Relaxed structures: amorphous Zr82Sr18 oxide

A learned potential made each cell by melting and quenching, and DFT then relaxed it at 0 K.

A cell of the glass, with its volume free (O64Sr6Zr29), relaxed in r2SCAN+rVV10:
99
Lattice="10.7864 0 0 0 10.7864 0 0 0 10.7864" pbc="T T T"
Zr 10.725 4.678 0.153
O 8.79 0.7 0.422
O 3.794 8.081 0.526
O 3.971 2.607 0.727
O 5.933 0.07 0.851
Zr 10.696 0.221 0.904
O 9.749 6.443 0.898
O 9.633 9.107 0.952
Zr 3.117 4.941 1.128
O 1.49 6.085 1.18
O 1.731 1.374 1.358
O 6.176 8.006 1.355
O 1.367 9.565 1.417
Zr 7.49 9.64 1.368
O 6.882 4.51 1.573
Zr 0.442 7.75 1.939
O 10.178 3.88 1.965
Sr 7.87 2.361 2.141
O 2.016 3.752 2.419
Zr 3.447 2.121 2.748
O 4.13 5.647 2.717
Zr 4.524 7.688 2.664
O 10.215 0.992 2.776
Sr 8.609 5.522 3.021
O 2.588 7.902 3.127
O 8.235 8.659 3.081
O 7.465 0.227 3.171
O 3.94 0.255 3.212
O 5.542 2.289 3.311
Zr 0.291 2.786 3.452
O 10.741 6.681 3.593
O 6.262 6.376 3.782
O 10.741 9.191 3.847
O 5.475 9.084 3.912
Zr 5.681 0.527 4.228
O 1.909 1.616 4.195
O 9.169 3.043 4.221
Zr 9.221 10.478 4.154
O 3.613 3.541 4.343
Sr 2.058 5.702 4.252
Sr 2.196 9.961 4.446
Zr 5.221 4.748 4.626
Zr 7.073 7.993 4.666
O 8.553 6.637 5.232
O 0.98 3.716 5.349
Zr 10.188 7.731 5.328
O 4.153 6.266 5.436
O 8.578 9.231 5.627
O 10.051 0.819 5.703
O 6.704 3.887 5.707
O 7.087 1.16 5.824
O 4.423 1.216 6.012
Zr 2.681 2.589 5.964
Zr 8.786 2.537 6.144
O 3.812 9.256 6.221
O 0.619 6.412 6.373
O 9.322 4.43 6.583
O 6.361 7.853 6.564
O 4.312 3.861 6.711
O 0.402 9.11 6.708
Zr 4.405 7.463 7.037
O 2.088 0.842 7.108
Zr 5.831 2.477 7.111
Zr 0.332 4.438 7.298
Sr 7.688 5.862 7.41
Zr 0.118 0.23 7.548
O 10.347 2.413 7.746
Zr 3.772 10.543 7.706
O 2.137 3.463 7.813
Sr 7.35 9.773 7.765
O 7.659 2.752 7.972
O 2.743 6.464 8.044
Zr 0.913 7.563 8.166
O 9.468 7.719 8.212
O 5.318 6.048 8.255
O 5.567 0.707 8.366
O 9.172 0.277 8.509
O 2.318 9.128 8.451
Zr 3.721 4.717 8.617
O 4.912 8.813 8.742
O 0.177 5.592 8.993
O 5.129 3.239 9.084
Zr 8.929 2.101 9.55
O 0.859 0.233 9.8
O 3.41 0.42 9.854
O 7.385 6.387 9.948
O 8.85 4.171 10.119
O 7.446 8.901 10.131
O 2.184 4.124 10.233
Zr 5.611 7.573 10.189
Zr 9.121 7.679 10.158
O 0.696 8.059 10.166
Zr 2.026 2.021 10.332
Zr 5.29 1.382 10.362
O 0.018 2.541 10.479
Zr 6.716 4.466 10.502
Zr 2.405 9.323 10.469
O 7.051 2.396 10.557
O 4.691 5.493 10.603

A cell of the glass, with its volume free (O64Sr6Zr29), relaxed in r2SCAN+rVV10:
99
Lattice="11.059 0 0 0 11.059 0 0 0 11.059" pbc="T T T"
O 8.005 9.997 0.251
Zr 2.632 1.002 0.439
Zr 7.128 5.222 0.482
O 0.999 2.154 0.627
O 6.752 7.255 0.885
Zr 1.098 4.161 1.006
O 4.121 2.131 1.05
O 5.766 3.772 1.141
Sr 4.915 8.873 1.07
Zr 9.917 10.108 1.201
Sr 6.903 1.553 1.26
O 0.504 8.649 1.364
O 1.531 6.098 1.736
O 9.128 0.849 1.763
O 10.388 4.914 1.867
O 9.114 8.172 1.861
O 4.323 5.575 2.41
Zr 10.784 6.927 2.398
O 3.134 8.269 2.412
O 2.949 11.051 2.363
O 7.504 5.281 2.496
Zr 4.45 3.622 2.743
O 2.4 3.473 2.78
O 0.038 10.804 2.826
Zr 7.608 7.299 2.953
Zr 1.595 9.478 2.981
Zr 2.886 6.508 3.324
O 5.946 8.29 3.313
O 7.956 2.509 3.376
Zr 9.142 4.271 3.381
O 5.314 1.768 3.576
O 10.678 2.926 3.603
Zr 9.55 0.887 3.816
O 9.462 6.323 3.827
O 0.969 7.615 3.891
Zr 3.854 0.445 4.148
O 9.05 10.038 4.379
O 5.354 4.148 4.548
Zr 1.342 3.136 4.7
O 2.159 10.02 4.864
O 4.826 10.104 4.931
O 2.411 4.956 4.987
Zr 6.753 2.661 5.143
O 3.887 7.012 5.076
O 7.543 7.445 5.077
O 2.538 1.578 5.177
O 11.002 1.159 5.338
O 8.529 4.159 5.345
Zr 5.54 8.312 5.394
O 8.401 1.379 5.728
Zr 4.246 5.074 6.105
Zr 8.978 8.93 6.074
Zr 1.271 0.023 6.318
O 7.001 9.541 6.345
O 5.786 1.331 6.43
O 0.419 3.48 6.433
Zr 7.862 5.802 6.385
Sr 1.618 7.453 6.545
O 11.043 9.474 6.593
O 5.872 6.411 6.658
Zr 9.916 2.201 6.938
O 6.574 3.89 6.868
O 9.404 7.036 6.904
O 3.633 3.313 6.989
O 4.424 8.484 7.368
O 2.925 0.214 7.543
Zr 7.069 0.068 7.554
Zr 4.295 1.696 7.898
O 3.549 5.824 7.867
O 8.882 10.042 7.887
O 0.011 0.885 7.995
O 9.604 3.755 8.305
O 8.211 1.66 8.354
Sr 1.734 4.101 8.447
O 7.888 5.565 8.412
O 0.676 6.276 8.444
O 5.39 10.949 8.641
Zr 7.405 3.551 8.736
Zr 5.186 6.894 8.652
O 1.632 9.137 8.652
Zr 3.639 9.684 8.786
Zr 10.738 9.814 8.796
Zr 9.947 5.769 9.082
O 6.742 8.114 9.147
O 5.635 2.582 9.243
O 3.123 2.125 9.669
O 10.012 8.14 9.715
O 5.693 5.205 9.961
O 4.019 7.921 9.953
Sr 10.024 2.091 10.369
O 0.039 4.509 10.367
Sr 1.757 7.271 10.502
Zr 8.074 8.146 10.546
Zr 4.417 3.588 10.58
O 10.801 10.782 10.582
O 3.37 10.406 10.709
O 7.953 3.454 10.755
O 2.743 4.64 10.836
O 8.83 6.154 10.82

A cell of the glass, with its volume free (O64Sr6Zr29), relaxed in r2SCAN+rVV10:
99
Lattice="10.9815 0 0 0 10.9815 0 0 0 10.9815" pbc="T T T"
O 6.756 3.261 0.048
O 10.47 9.785 0.048
Zr 10.279 0.955 0.177
O 10.486 4.967 0.173
Zr 9.618 6.981 0.256
Zr 4.544 9 0.281
O 4.785 1.609 0.625
O 8.047 5.621 0.572
Zr 2.58 1.342 0.681
O 2.705 8.305 1.039
O 0.73 2.256 1.132
O 9.118 2.692 1.185
O 8.496 8.595 1.177
O 5.837 7.932 1.496
O 1.484 10.609 1.562
O 6.9 0.344 1.848
O 5.03 5.053 1.765
Zr 7 4.353 1.871
O 10.809 7.424 1.851
O 9.689 0.237 2.086
Zr 10.814 3.822 2.066
O 1.537 5.105 2.064
O 4.591 10.136 2.327
Zr 10.231 9.391 2.511
Zr 7.038 9.263 2.557
O 3.226 1.406 2.696
Zr 5.239 1.1 2.871
O 9.008 4.495 2.939
Zr 5.134 6.695 2.989
Zr 1.266 6.76 3.157
Zr 2.661 10.145 3.181
O 6.264 2.894 3.254
O 3.251 7.387 3.36
O 6.877 5.699 3.519
Sr 3.142 3.81 3.577
O 8.665 8.275 3.625
O 1.057 8.819 3.63
Sr 8.499 1.612 3.681
O 0.552 3.1 3.848
O 5.79 8.353 4.157
Zr 8.744 6.118 4.323
O 7.258 10.41 4.324
O 1.547 0.284 4.442
O 10.757 6.11 4.396
O 10.169 10.082 4.582
O 4.686 5.751 4.796
O 4.95 0.635 4.891
O 2.176 5.635 4.853
O 3.241 9.333 5.109
Zr 0.572 1.834 5.437
Zr 6.133 4.323 5.42
Zr 3.352 7.298 5.47
Zr 8.586 9.268 5.602
O 9.707 1.542 5.748
O 8.211 4.767 5.698
Zr 0.861 9.647 5.735
Zr 5.431 9.761 5.697
O 4.271 3.271 5.753
O 8.085 7.358 5.951
O 6.691 2.492 6.232
Zr 0.774 5.299 6.234
O 1.443 7.694 6.286
O 0.898 3.376 6.699
O 4.701 7.895 6.83
O 1.288 0.37 6.945
Zr 4.934 1.765 6.853
O 7.12 9.95 6.896
O 10.21 9.1 7.019
O 6.129 5.339 7.126
O 10.171 6.152 7.073
O 4.302 10.768 7.291
Zr 8.165 6.004 7.594
Sr 8.46 1.945 7.745
O 1.561 5.799 8.095
Zr 0.337 7.524 8.271
Zr 2.64 0.074 8.436
Zr 5.137 6.66 8.413
O 3.45 2.069 8.476
O 8.323 4.279 8.583
O 1.627 9.234 8.662
O 6.931 7.186 8.804
O 5.997 1.809 8.911
Sr 1.246 3.319 9.072
O 9.414 7.233 9.211
Sr 8.086 9.302 9.186
O 4.469 4.966 9.377
O 10.092 2.503 9.658
O 4.156 7.672 9.865
O 1.211 0.75 10.036
Zr 4.748 3.132 9.989
O 8.478 0.583 10.084
O 0.699 7.411 10.303
O 6.09 10.041 10.407
Zr 8.852 3.884 10.455
O 3.297 10.531 10.477
Zr 6.655 0.901 10.799
Zr 1.416 9.336 10.768
O 2.902 3.238 10.892
Sr 2.634 5.922 10.882
